Relaxed point defects in AgGa5S8 (P-4)

Each is one defect in a periodic cell, named by the atoms that it adds and removes. Nearby atoms may have rearranged, and its site needn't be the most stable one. Unless it was free, the lattice is the bulk crystal's, which may come from another functional.

One S vacancy (Ag4Ga20S31, charge +2), relaxed in r2SCAN+rVV10:
55
Lattice="-10.6885 0 0 0 -10.6885 0 -5.3443 -5.3443 10.3104" pbc="T T T"
Ga -2.707 -8.046 0.005
Ag -5.533 -5.502 0.017
Ga -7.972 -2.669 0.046
Ga -2.705 -2.715 0.011
Ag -5.25 -0.072 0.079
S -1.384 -6.652 1.291
S -3.952 -4.051 1.386
S -3.823 -9.323 1.506
S -6.997 -6.848 1.542
S -9.169 -3.994 1.478
S -1.548 -1.391 1.518
S -6.834 -1.325 1.481
Ga -10.688 -2.696 2.446
Ga -5.355 -2.678 2.437
Ga -5.345 -8.049 2.488
Ga -11.072 -7.742 2.835
S -9.345 -11.978 3.804
S -4.022 -11.998 3.835
S -6.748 -9.399 3.819
S -9.363 -6.669 3.849
S -4.005 -6.631 3.82
S -12.045 -4.047 3.843
S -6.692 -4.05 3.822
S -12.115 -9.42 3.875
Ga -5.398 -10.72 5.145
Ga -8.002 -2.668 5.129
Ga -2.681 -13.353 5.153
Ga -10.641 -10.703 5.174
Ga -8.001 -8.049 5.218
Ga -2.759 -7.986 5.217
Ga -10.707 -5.302 5.208
Ga -5.347 -5.326 5.159
S -6.664 -12.052 6.502
S -12.018 -11.986 6.455
S -9.4 -9.34 6.516
S -4.145 -9.305 6.486
S -11.996 -6.709 6.495
S -6.638 -6.685 6.486
S -9.346 -3.989 6.473
S -4.035 -3.991 6.495
Ga -13.393 -10.581 7.779
Ga -13.339 -5.306 7.848
Ga -8.024 -10.695 7.889
Ga -7.997 -5.334 7.886
S -11.806 -14.643 8.759
S -14.569 -12.206 8.788
S -9.313 -6.848 8.844
S -6.677 -14.512 8.892
S -9.351 -12.184 8.889
S -12.038 -9.2 8.874
S -6.704 -9.208 8.873
S -14.595 -6.784 8.919
Ga -12.758 -12.974 9.825
Ag -5.599 -5.607 10.138
Ag -15.856 -10.622 10.172

One S vacancy (Ag4Ga20S31, charge -2), relaxed in r2SCAN+rVV10:
55
Lattice="-10.6885 0 0 0 -10.6885 0 -5.3443 -5.3443 10.3104" pbc="T T T"
Ag -0.091 -5.391 0.041
Ga -8.008 -8.027 0.061
Ga -2.722 -7.959 0.067
S -3.828 -3.951 1.322
S -6.731 -1.398 1.336
S -9.209 -3.98 1.403
S -1.469 -1.352 1.374
S -9.269 -9.292 1.48
S -3.876 -9.322 1.466
S -6.803 -6.729 1.489
S -1.614 -6.634 1.561
Ga -5.341 -2.757 2.446
Ga -10.707 -2.677 2.405
Ga -10.739 -7.936 2.492
Ga -5.39 -8.095 2.567
S -6.715 -9.57 3.743
S -3.988 -12.06 3.809
S -9.404 -11.967 3.764
S -9.405 -6.649 3.82
S -12.027 -4.021 3.827
S -12.097 -9.356 3.855
S -6.693 -4.064 3.877
S -4.306 -6.676 4.135
Ga -5.362 -10.738 5.091
Ga -10.651 -5.345 5.126
Ga -8.056 -2.656 5.053
Ga -10.717 -10.672 5.157
Ga -2.731 -7.985 5.194
Ga -2.701 -2.725 5.166
Ga -7.677 -7.845 5.372
Ga -5.872 -5.49 5.678
S -6.688 -12.065 6.426
S -9.307 -3.998 6.436
S -12.002 -12.075 6.458
S -9.418 -9.404 6.46
S -4.045 -9.428 6.47
S -11.997 -6.659 6.478
S -4.015 -4.015 6.479
Ga -7.5 -5.165 7.622
Ga -8.096 -10.717 7.793
Ga -13.362 -5.29 7.839
Ga -13.34 -10.73 7.85
S -8.953 -6.636 8.608
S -6.701 -9.263 8.779
S -12.049 -9.203 8.826
S -14.673 -6.822 8.814
S -12.036 -14.577 8.944
S -14.643 -12.154 8.932
S -9.364 -12.207 8.858
S -6.607 -14.305 8.983
Ga -7.965 -7.974 10.178
Ag -10.49 -5.451 10.159
Ag -5.329 -5.314 10.228
Ag -10.725 -10.717 10.293
Ga -13.365 -8.023 10.264

One S vacancy (Ag4Ga20S31, charge -1, atomic moments summing to 0.6 μB), loosely relaxed in r2SCAN+rVV10:
55
Lattice="-10.6885 0 0 0 -10.6885 0 -5.3443 -5.3443 10.3104" pbc="T T T"
Ga -8.005 -8.023 0.037
Ga -2.696 -8.018 0.029
Ag -0.068 -5.362 0.025
S -3.815 -3.956 1.345
S -9.204 -3.971 1.425
S -6.731 -1.362 1.357
S -1.482 -1.343 1.39
S -9.224 -9.312 1.477
S -3.89 -9.321 1.471
S -6.829 -6.696 1.469
S -1.567 -6.678 1.514
Ga -10.709 -2.666 2.408
Ga -5.329 -2.73 2.431
Ga -10.715 -7.985 2.466
Ga -5.377 -8.022 2.52
S -9.389 -11.961 3.775
S -3.995 -12.031 3.814
S -6.713 -9.456 3.819
S -9.374 -6.659 3.849
S -12.032 -4.027 3.827
S -12.082 -9.348 3.85
S -6.671 -4.043 3.871
S -4.275 -6.647 4.097
Ga -10.734 -10.693 5.144
Ga -5.346 -10.721 5.129
Ga -10.671 -5.333 5.148
Ga -8.039 -2.651 5.058
Ga -2.728 -7.981 5.187
Ga -2.711 -2.718 5.164
Ga -7.939 -7.988 5.29
Ga -5.776 -5.439 5.623
S -6.678 -12.052 6.438
S -9.301 -4.004 6.437
S -12.006 -12.072 6.468
S -9.444 -9.416 6.501
S -4.033 -9.406 6.485
S -12 -6.665 6.483
S -4.035 -4.004 6.506
Ga -7.585 -5.26 7.587
Ga -8.052 -10.724 7.835
Ga -13.341 -10.721 7.875
Ga -13.368 -5.305 7.861
S -9.015 -6.694 8.618
S -12.045 -9.199 8.849
S -6.681 -9.229 8.771
S -14.674 -6.831 8.833
S -12.032 -14.565 8.915
S -6.615 -14.402 8.907
S -14.659 -12.161 8.917
S -9.344 -12.209 8.865
Ag -10.501 -5.433 10.146
Ga -7.964 -7.982 10.197
Ag -5.321 -16.006 10.263
Ag -10.699 -10.71 10.295
Ga -13.356 -8.009 10.29

One Ga vacancy (Ag4Ga19S32, charge -3), relaxed in r2SCAN+rVV10:
55
Lattice="-10.6885 0 0 0 -10.6885 0 -5.3443 -5.3443 10.3104" pbc="T T T"
Ga -2.674 -8.016 0.01
Ga -8.016 -2.671 0.003
Ga -8.019 -8.018 0.052
S -1.515 -6.691 1.447
S -9.196 -3.994 1.439
S -3.867 -3.963 1.418
S -1.465 -1.377 1.41
S -6.832 -1.35 1.435
S -9.252 -9.292 1.464
S -3.826 -9.337 1.457
S -6.775 -6.74 1.452
Ga -10.691 -2.687 2.45
Ga -5.341 -2.657 2.448
Ga -5.383 -8.14 2.54
Ga -10.653 -7.889 2.536
S -9.384 -12.016 3.837
S -3.993 -12.011 3.841
S -12.033 -9.374 3.848
S -12.049 -4.016 3.836
S -6.654 -4.014 3.833
S -6.678 -9.39 3.856
S -4.003 -6.656 3.855
S -9.363 -6.64 3.859
Ga -5.401 -10.654 5.084
Ga -10.643 -5.375 5.083
Ga -8.019 -2.678 5.149
Ga -10.664 -10.649 5.224
Ga -13.359 -8.018 5.162
Ga -5.377 -5.387 5.223
Ga -2.676 -2.675 5.154
S -12.008 -12.062 6.472
S -6.655 -12.042 6.457
S -9.413 -9.37 6.458
S -4.021 -9.38 6.472
S -12.008 -6.661 6.473
S -6.614 -6.673 6.465
S -9.375 -4.006 6.463
S -4.022 -3.988 6.473
Ga -13.35 -10.697 7.846
Ga -8.154 -10.666 7.763
Ga -7.879 -5.378 7.766
Ga -13.371 -5.345 7.852
S -6.76 -9.26 8.842
S -9.279 -6.775 8.847
S -12.076 -14.56 8.894
S -6.703 -14.506 8.866
S -14.651 -12.162 8.893
S -9.336 -12.216 8.867
S -12.055 -9.201 8.87
S -14.672 -6.836 8.872
Ag -10.655 -16.028 10.304
Ag -5.338 -15.999 10.279
Ag -10.683 -10.71 10.282
Ag -5.373 -10.685 10.302
Ga -8.012 -8.016 10.261

One interstitial S atom (Ag4Ga20S33, charge -2), loosely relaxed in r2SCAN+rVV10:
57
Lattice="-10.6885 0 0 0 -10.6885 0 -5.3443 -5.3443 10.3104" pbc="T T T"
Ga -2.71 -8.033 0.066
Ag -5.407 -5.486 0.119
Ag -10.627 -10.603 0.183
Ag -0.341 -5.123 0.177
Ga -8.094 -2.69 0.152
Ga -7.91 -8.434 0.327
S -3.866 -9.458 1.444
S -3.887 -4.005 1.427
S -1.553 -1.423 1.387
S -6.814 -1.38 1.52
S -6.764 -6.924 1.588
S -1.696 -6.729 1.624
S -9.301 -4.01 1.56
S -9.019 -9.7 1.882
Ga -10.417 -7.885 1.936
Ga -10.888 -2.766 2.533
Ga -5.305 -2.677 2.516
Ga -5.246 -8.156 2.597
S -11.928 -9.301 3.665
S -3.987 -6.549 3.727
S -9.436 -12.107 3.769
S -9.332 -6.628 3.791
S -6.684 -4.074 3.826
S -3.994 -11.995 3.904
S -6.533 -9.44 4.07
S -12.158 -3.956 4.057
Ga -13.184 -7.884 4.905
Ga -10.652 -10.599 4.986
Ga -8.031 -8.022 5.11
Ga -10.708 -5.354 5.112
Ga -5.384 -5.448 5.139
Ga -8.161 -2.771 5.079
Ga -5.141 -10.762 5.508
Ga -13.581 -13.09 5.633
S -3.867 -8.927 6.327
S -6.935 -12.117 6.373
S -9.417 -9.325 6.421
S -11.776 -11.845 6.491
S -11.927 -6.733 6.463
S -6.7 -6.716 6.49
S -4.101 -4.228 6.536
S -9.424 -4.055 6.488
S -4.175 -11.897 7.379
Ga -13.256 -10.367 7.57
Ga -8.158 -10.787 7.799
Ga -13.364 -5.485 7.865
Ga -8.042 -5.35 7.882
S -6.807 -9.268 8.743
S -12.139 -14.554 8.809
S -9.379 -6.858 8.83
S -6.729 -14.596 8.949
S -9.411 -12.246 8.921
S -14.705 -6.844 9.005
S -12.1 -9.248 9.076
S -15.038 -12.574 10.171
Ga -8.074 -8.063 10.254
Ag -10.76 -5.368 10.266

One interstitial S atom (Ag4Ga20S33, charge -1, atomic moments summing to 0.7 μB), loosely relaxed in r2SCAN+rVV10:
57
Lattice="-10.6885 0 0 0 -10.6885 0 -5.3443 -5.3443 10.3104" pbc="T T T"
Ag -0.198 -5.351 0.008
Ga -2.786 -8.018 0.078
Ga -8.092 -2.675 0.132
Ag -10.586 -10.298 0.159
Ag -5.374 -5.385 0.159
Ga -7.81 -8.465 0.356
S -1.448 -1.363 1.3
S -3.907 -9.439 1.472
S -9.317 -4.069 1.462
S -3.822 -3.948 1.463
S -6.808 -1.395 1.531
S -6.789 -6.865 1.56
S -1.681 -6.715 1.592
S -8.939 -9.717 1.946
Ga -10.494 -7.968 2.128
Ga -10.859 -2.773 2.471
Ga -5.28 -2.654 2.544
Ga -5.289 -8.123 2.61
S -9.412 -12.14 3.746
S -11.942 -9.316 3.659
S -4.003 -6.529 3.725
S -9.343 -6.631 3.785
S -6.676 -4.073 3.822
S -3.985 -11.96 3.959
S -12.167 -3.937 3.998
S -6.549 -9.436 4.074
Ga -13.21 -7.864 4.902
Ga -10.64 -10.645 4.969
Ga -8.036 -8.03 5.123
Ga -10.739 -5.33 5.079
Ga -8.137 -2.779 5.083
Ga -5.381 -5.42 5.161
Ga -13.552 -13.123 5.608
Ga -5.156 -10.762 5.567
S -3.876 -8.919 6.336
S -6.919 -12.131 6.41
S -9.429 -9.349 6.405
S -11.94 -6.711 6.443
S -11.798 -11.847 6.482
S -6.72 -6.707 6.489
S -9.458 -4.048 6.461
S -4.098 -4.188 6.565
S -4.155 -11.853 7.495
Ga -13.232 -10.331 7.582
Ga -8.161 -10.776 7.815
Ga -8.148 -5.402 7.842
Ga -13.351 -5.461 7.878
S -12.078 -14.552 8.813
S -6.774 -9.293 8.758
S -9.422 -6.93 8.817
S -6.882 -14.625 8.91
S -9.453 -12.204 8.933
S -12.068 -9.186 9.056
S -14.721 -6.753 9.055
S -15.165 -13.006 10.139
Ga -8.034 -8.037 10.238
Ag -10.735 -5.404 10.275

One interstitial S atom (Ag4Ga20S33, charge -3, atomic moments summing to 0.7 μB), loosely relaxed in r2SCAN+rVV10:
57
Lattice="-10.6885 0 0 0 -10.6885 0 -5.3443 -5.3443 10.3104" pbc="T T T"
Ga -2.708 -8.034 0.075
Ag -5.422 -5.484 0.115
Ag -10.623 -10.623 0.167
Ag -0.352 -5.103 0.206
Ga -8.046 -2.675 0.155
Ga -7.919 -8.447 0.313
S -3.862 -9.464 1.447
S -3.916 -3.986 1.421
S -1.537 -1.44 1.381
S -9.248 -4.017 1.532
S -6.798 -1.359 1.538
S -6.757 -6.947 1.573
S -1.695 -6.732 1.625
S -9.019 -9.718 1.866
Ga -10.404 -7.888 1.95
Ga -10.858 -2.804 2.5
Ga -5.244 -8.168 2.604
Ga -5.284 -2.636 2.564
S -11.913 -9.276 3.653
S -4.01 -6.532 3.719
S -9.455 -12.111 3.775
S -9.303 -6.66 3.774
S -6.694 -4.069 3.824
S -3.968 -12.01 3.924
S -12.089 -4.042 3.952
S -6.511 -9.469 4.063
Ga -13.182 -7.857 4.884
Ga -10.657 -10.577 4.994
Ga -8.016 -8.061 5.104
Ga -10.677 -5.369 5.065
Ga -8.168 -2.768 5.076
Ga -5.421 -5.466 5.156
Ga -5.101 -10.791 5.508
Ga -13.514 -13.18 5.75
S -3.856 -8.902 6.298
S -6.944 -12.121 6.369
S -9.412 -9.306 6.412
S -11.94 -6.7 6.437
S -6.729 -6.745 6.485
S -9.427 -4.064 6.478
S -11.707 -11.722 6.557
S -4.29 -4.268 6.623
S -4.211 -11.804 7.429
Ga -13.243 -10.32 7.561
Ga -8.184 -10.793 7.78
Ga -13.45 -5.482 7.819
Ga -8.034 -5.347 7.871
S -12.189 -14.569 8.776
S -6.838 -9.283 8.755
S -9.386 -6.832 8.839
S -9.409 -12.254 8.935
S -6.732 -14.597 8.962
S -14.699 -6.88 9.018
S -12.065 -9.209 9.07
S -15.035 -12.562 10.191
Ga -8.09 -8.057 10.255
Ag -10.78 -5.332 10.255

One interstitial Ag atom (Ag5Ga20S32, charge +1), relaxed in r2SCAN+rVV10:
57
Lattice="-10.6885 0 0 0 -10.6885 0 -5.3443 -5.3443 10.3104" pbc="T T T"
Ga -2.657 -7.995 0.002
Ag -5.352 -5.372 0.015
Ag -10.676 -5.307 0.011
Ga -2.691 -2.703 0.009
S -9.426 -9.215 1.23
S -6.603 -1.476 1.22
S -1.531 -6.626 1.45
S -3.815 -9.31 1.482
S -6.873 -6.701 1.48
S -3.811 -4.065 1.466
S -9.158 -3.982 1.485
S -1.531 -1.375 1.477
Ga -5.278 -7.931 2.406
Ga -10.761 -2.757 2.403
Ga -10.758 -7.936 2.475
Ga -5.279 -2.753 2.479
Ag -8.02 -10.701 2.561
S -3.998 -12.003 3.841
S -12.043 -9.367 3.84
S -9.348 -6.646 3.844
S -3.974 -6.601 3.846
S -12.067 -4.086 3.843
S -6.696 -4.044 3.842
S -6.567 -9.246 3.949
S -9.48 -12.133 3.956
Ga -10.735 -10.657 5.206
Ga -5.308 -10.718 5.204
Ga -13.368 -7.997 5.172
Ga -8.033 -7.964 5.225
Ga -10.702 -5.353 5.18
Ga -5.345 -5.343 5.179
Ga -13.356 -2.691 5.168
Ga -8.005 -2.731 5.224
S -12.005 -12.049 6.498
S -6.662 -12.032 6.488
S -9.373 -9.352 6.49
S -4.027 -9.34 6.496
S -11.991 -6.701 6.51
S -6.637 -6.67 6.523
S -9.391 -4.038 6.518
S -4.045 -3.997 6.5
Ga -13.367 -10.697 7.856
Ga -8.019 -10.691 7.904
Ga -8.016 -5.352 7.917
Ga -13.365 -5.343 7.877
S -12.063 -14.515 8.849
S -6.709 -14.511 8.843
S -14.711 -12.146 8.847
S -12.023 -9.242 8.84
S -9.342 -12.188 8.864
S -6.698 -9.189 8.861
S -14.666 -6.859 8.85
S -9.331 -6.872 8.85
Ag -10.547 -15.883 10.19
Ag -5.484 -5.488 10.192
Ga -13.355 -13.29 10.257
Ga -13.37 -8.09 10.251

One interstitial Ga atom (Ag4Ga21S32, charge +3), relaxed in r2SCAN+rVV10:
57
Lattice="-10.6885 0 0 0 -10.6885 0 -5.3443 -5.3443 10.3104" pbc="T T T"
S -9.274 -9.33 1.305
S -6.684 -1.341 1.299
S -1.389 -6.679 1.413
S -3.876 -3.986 1.425
S -3.74 -9.316 1.47
S -6.864 -6.702 1.478
S -9.091 -3.959 1.482
S -1.531 -1.342 1.458
Ga -5.186 -7.881 2.294
Ga -10.776 -2.779 2.28
Ga -10.711 -7.979 2.549
Ga -7.979 -10.682 2.568
Ga -5.25 -2.688 2.554
S -3.926 -11.961 3.832
S -12.037 -9.388 3.83
S -9.302 -6.638 3.82
S -3.961 -6.622 3.825
S -12.001 -4.042 3.811
S -6.662 -4.028 3.823
S -9.365 -12.021 3.889
S -6.598 -9.332 3.889
Ga -7.904 -13.4 5.243
Ga -5.258 -10.762 5.233
Ga -10.705 -10.589 5.231
Ga -13.347 -7.996 5.168
Ga -8.05 -7.953 5.243
Ga -10.665 -5.334 5.153
Ga -5.301 -5.334 5.161
Ga -13.296 -2.673 5.157
S -11.924 -12.04 6.485
S -6.6 -12.037 6.541
S -9.349 -9.326 6.534
S -4.023 -9.331 6.49
S -11.947 -6.698 6.475
S -6.596 -6.694 6.481
S -9.354 -3.984 6.469
S -4.003 -3.973 6.47
Ga -13.318 -5.329 7.812
Ga -13.319 -10.688 7.851
Ga -7.982 -10.683 7.938
Ga -7.981 -5.338 7.871
S -11.98 -14.531 8.797
S -6.646 -14.522 8.811
S -11.997 -9.198 8.849
S -14.662 -6.81 8.796
S -9.328 -6.833 8.817
S -14.655 -12.159 8.858
S -9.296 -12.193 8.88
S -6.673 -9.16 8.872
Ag -10.495 -15.868 10.199
Ga -13.22 -13.283 10.184
Ga -13.433 -8.079 10.175
Ag -5.461 -5.476 10.193
Ga -7.924 -13.349 10.286
Ag -10.697 -10.741 10.3
Ag -15.951 -10.598 10.297
Ga -8.042 -8.007 10.284

One interstitial Ga atom (Ag4Ga21S32, charge +1), loosely relaxed in r2SCAN+rVV10:
57
Lattice="-10.6885 0 0 0 -10.6885 0 -5.3443 -5.3443 10.3104" pbc="T T T"
Ga -2.57 -7.957 0.062
S -6.659 -1.59 1.186
S -9.34 -9.232 1.287
S -6.905 -6.598 1.44
S -3.793 -4.037 1.449
S -3.741 -9.293 1.479
S -1.43 -6.605 1.505
S -9.215 -4.013 1.471
S -1.533 -1.348 1.474
Ga -7.024 -9.983 1.643
Ga -5.414 -8.034 2.326
Ga -10.706 -2.665 2.421
Ga -5.268 -2.767 2.505
Ga -10.691 -7.934 2.558
S -9.318 -11.971 3.78
S -4.04 -11.98 3.84
S -12.015 -9.369 3.837
S -4.052 -6.663 3.792
S -12.029 -4.032 3.825
S -6.702 -4.04 3.829
S -9.316 -6.655 3.947
S -6.722 -9.249 4.117
Ga -8.034 -13.355 5.149
Ga -10.669 -10.694 5.141
Ga -2.697 -7.992 5.121
Ga -5.352 -5.363 5.149
Ga -2.683 -2.69 5.14
Ga -5.375 -10.722 5.235
Ga -10.701 -5.309 5.187
Ga -8.085 -7.977 5.437
S -11.973 -12.074 6.432
S -6.689 -12.068 6.512
S -4.024 -9.345 6.458
S -12.012 -6.686 6.475
S -9.39 -3.963 6.5
S -4.048 -4.01 6.466
S -9.482 -9.394 6.59
S -6.622 -6.612 6.573
Ga -13.324 -10.695 7.76
Ga -13.386 -5.359 7.848
Ga -8.054 -10.723 7.918
Ga -7.986 -5.258 7.908
S -14.713 -12.129 8.736
S -12.043 -9.234 8.813
S -6.715 -9.203 8.831
S -14.704 -6.861 8.832
S -9.271 -6.87 8.769
S -12.1 -14.546 8.885
S -6.652 -14.481 8.889
S -9.319 -12.224 8.936
Ag -10.393 -15.893 10.106
Ga -13.398 -13.18 10.213
Ag -5.326 -10.677 10.244
Ga -13.466 -8.17 10.201
Ag -5.43 -5.461 10.247
Ag -10.675 -10.672 10.294
Ga -8.006 -8.027 10.303

One interstitial Ga atom (Ag4Ga21S32, charge +2, atomic moments summing to 0.7 μB), relaxed in r2SCAN+rVV10:
57
Lattice="-10.6885 0 0 0 -10.6885 0 -5.3443 -5.3443 10.3104" pbc="T T T"
Ag -5.288 -10.593 0.029
Ga -2.612 -7.992 0.002
Ga -2.687 -2.663 0.011
S -9.349 -9.248 1.217
S -6.752 -1.617 1.332
S -3.818 -4.05 1.439
S -3.794 -9.284 1.501
S -6.89 -6.675 1.455
S -1.459 -6.657 1.452
S -9.218 -4.024 1.467
S -1.531 -1.344 1.487
Ga -7.213 -10.055 1.75
Ga -5.234 -7.841 2.39
Ga -10.701 -2.666 2.421
Ga -10.716 -7.953 2.531
Ga -5.243 -2.792 2.556
S -9.319 -11.971 3.798
S -3.984 -11.998 3.833
S -12.024 -9.379 3.825
S -12.02 -4.043 3.817
S -9.315 -6.642 3.851
S -3.957 -6.562 3.855
S -6.697 -4.056 3.855
S -6.595 -9.247 3.962
Ga -10.671 -10.688 5.144
Ga -8.023 -13.349 5.163
Ga -5.312 -10.751 5.21
Ga -13.345 -7.998 5.151
Ga -10.689 -5.327 5.161
Ga -5.359 -5.343 5.206
Ga -13.333 -2.704 5.156
Ga -8.079 -7.971 5.285
S -11.961 -12.058 6.453
S -6.666 -12.035 6.496
S -9.418 -9.357 6.522
S -4.029 -9.334 6.456
S -11.968 -6.698 6.488
S -6.653 -6.676 6.546
S -9.386 -3.983 6.479
S -4.029 -3.995 6.5
Ga -13.32 -10.676 7.772
Ga -13.353 -5.364 7.837
Ga -8.031 -10.688 7.906
Ga -8.023 -5.299 7.894
S -12.041 -14.543 8.838
S -6.673 -14.505 8.846
S -14.707 -12.105 8.76
S -12.026 -9.221 8.828
S -6.729 -9.156 8.843
S -14.69 -6.851 8.816
S -9.323 -12.202 8.884
S -9.352 -6.781 8.895
Ga -13.345 -13.202 10.146
Ag -5.363 -10.653 10.248
Ga -13.488 -8.18 10.187
Ag -5.475 -5.489 10.202
Ag -10.699 -10.711 10.295

S in place of one Ag atom (Ag3Ga20S33, charge +3), loosely relaxed in r2SCAN+rVV10:
56
Lattice="-10.6885 0 0 0 -10.6885 0 -5.3443 -5.3443 10.3104" pbc="T T T"
Ga -2.693 -7.918 0.236
Ga -7.99 -2.766 0.221
S -9.119 -9.188 1.37
S -6.812 -6.655 1.408
S -3.871 -4.03 1.418
S -1.592 -1.483 1.364
S -3.857 -9.36 1.495
S -1.422 -6.603 1.507
S -9.268 -4.065 1.51
S -6.824 -1.319 1.483
Ga -5.364 -8.009 2.448
Ga -5.319 -2.661 2.447
Ga -10.657 -7.954 2.504
Ga -10.74 -2.733 2.505
S -9.389 -12.002 3.794
S -3.962 -11.975 3.811
S -12.004 -9.364 3.804
S -6.71 -9.387 3.809
S -4 -6.626 3.785
S -6.687 -4.045 3.777
S -9.333 -6.65 3.907
S -12.063 -4.051 3.902
Ga -5.336 -10.678 5.126
Ga -2.688 -8.003 5.1
Ga -5.346 -5.338 5.102
Ga -8.004 -2.674 5.088
Ga -13.363 -13.314 5.194
Ga -10.688 -10.684 5.15
Ga -8.008 -8.068 5.189
Ga -10.684 -5.335 5.24
S -6.618 -12.086 6.433
S -11.984 -11.995 6.507
S -9.378 -9.392 6.508
S -4.055 -9.294 6.454
S -12.068 -6.683 6.524
S -6.572 -6.742 6.461
S -9.287 -4.003 6.527
S -4.11 -3.95 6.466
Ga -7.964 -10.755 7.807
Ga -13.4 -10.634 7.82
Ga -7.991 -5.497 7.78
Ga -13.375 -5.2 7.772
S -12.003 -14.532 8.831
S -14.691 -12.16 8.784
S -6.697 -9.217 8.786
S -9.386 -6.838 8.829
S -9.2 -12.301 8.875
S -12.152 -9.101 8.89
S -14.807 -6.639 9.014
S -6.534 -14.787 9.066
Ga -13.284 -13.228 10.18
Ag -10.662 -10.711 10.166
Ag -5.338 -10.685 10.216
Ga -8.109 -8.149 10.174
Ag -10.684 -16.022 10.305
S -5.335 -5.378 10.264

S in place of one Ag atom (Ag3Ga20S33, charge +1), relaxed in r2SCAN+rVV10:
56
Lattice="-10.6885 0 0 0 -10.6885 0 -5.3443 -5.3443 10.3104" pbc="T T T"
Ga -7.952 -2.751 0.153
S -10.16 -10.946 0.545
S -3.871 -9.335 1.437
S -8.958 -9.225 1.444
S -6.85 -6.658 1.434
S -1.468 -6.735 1.389
S -3.87 -4.024 1.415
S -1.595 -1.428 1.362
S -9.246 -4.032 1.486
S -6.801 -1.352 1.501
Ga -10.679 -8.008 2.411
Ga -5.343 -7.997 2.409
Ga -10.754 -2.682 2.42
Ga -5.297 -2.676 2.459
S -9.391 -12.017 3.809
S -3.979 -11.968 3.833
S -12.015 -9.385 3.791
S -6.674 -9.359 3.834
S -4.006 -6.618 3.793
S -12.087 -4.051 3.832
S -6.682 -4.034 3.812
S -9.386 -6.689 3.855
Ga -10.686 -10.691 5.144
Ga -2.698 -8.013 5.091
Ga -5.375 -5.361 5.142
Ga -8.041 -2.694 5.131
Ga -2.675 -13.342 5.162
Ga -5.356 -10.68 5.156
Ga -8.006 -8.03 5.179
Ga -10.735 -5.343 5.163
S -6.66 -12.057 6.448
S -11.997 -12.01 6.482
S -9.383 -9.371 6.472
S -4.047 -9.299 6.471
S -12.091 -6.68 6.501
S -6.648 -6.697 6.491
S -9.393 -4.024 6.456
S -4.1 -3.964 6.471
Ga -8.023 -10.737 7.847
Ga -13.372 -10.643 7.826
Ga -13.392 -5.218 7.81
Ga -8.024 -5.344 7.889
S -11.983 -14.531 8.811
S -14.683 -12.152 8.796
S -6.721 -9.214 8.809
S -12.103 -9.123 8.848
S -9.397 -6.854 8.786
S -6.682 -14.604 8.858
S -9.342 -12.195 8.868
S -14.679 -6.619 9.195
Ga -13.254 -13.228 10.159
Ag -10.72 -10.668 10.241
Ga -8.109 -8.081 10.203
Ga -7.996 -13.429 10.258
Ag -5.355 -10.677 10.252
Ag -10.684 -5.371 10.295

S in place of one Ag atom (Ag3Ga20S33, charge +2, atomic moments summing to 0.7 μB), loosely relaxed in r2SCAN+rVV10:
56
Lattice="-10.6885 0 0 0 -10.6885 0 -5.3443 -5.3443 10.3104" pbc="T T T"
Ga -2.687 -8.041 0.069
Ga -7.949 -2.776 0.178
S -10.271 -0.185 0.318
S -9.041 -9.224 1.368
S -6.848 -6.658 1.42
S -1.464 -6.694 1.439
S -3.86 -4.026 1.417
S -1.58 -1.429 1.356
S -3.885 -9.353 1.479
S -9.258 -4.048 1.492
S -6.81 -1.351 1.499
Ga -5.366 -8.001 2.428
Ga -10.768 -2.717 2.448
Ga -10.692 -7.997 2.455
Ga -5.297 -2.676 2.458
S -9.404 -12.012 3.788
S -3.975 -11.971 3.831
S -12.022 -9.389 3.796
S -6.704 -9.362 3.834
S -4.019 -6.623 3.794
S -6.681 -4.04 3.8
S -9.354 -6.688 3.861
S -12.078 -4.059 3.858
Ga -10.687 -10.69 5.147
Ga -5.354 -10.677 5.148
Ga -2.698 -8.008 5.09
Ga -5.369 -5.35 5.14
Ga -8.025 -2.675 5.098
Ga -13.366 -13.336 5.175
Ga -8.012 -8.04 5.208
Ga -10.702 -5.352 5.18
S -6.653 -12.065 6.445
S -11.991 -12.01 6.488
S -9.397 -9.375 6.497
S -4.057 -9.287 6.464
S -12.061 -6.697 6.502
S -6.629 -6.694 6.5
S -9.361 -3.999 6.467
S -4.096 -3.965 6.484
Ga -8.003 -10.73 7.834
Ga -13.387 -10.642 7.81
Ga -13.336 -5.208 7.772
Ga -8.03 -5.368 7.863
S -11.962 -14.527 8.818
S -14.689 -12.151 8.79
S -6.71 -9.211 8.806
S -9.392 -6.845 8.803
S -9.295 -12.227 8.869
S -12.108 -9.133 8.858
S -6.69 -14.608 8.953
S -14.658 -6.639 9.116
Ga -13.246 -13.218 10.142
Ag -10.694 -10.683 10.218
Ag -5.359 -10.686 10.248
Ga -8.104 -8.093 10.2
Ag -10.685 -5.373 10.309
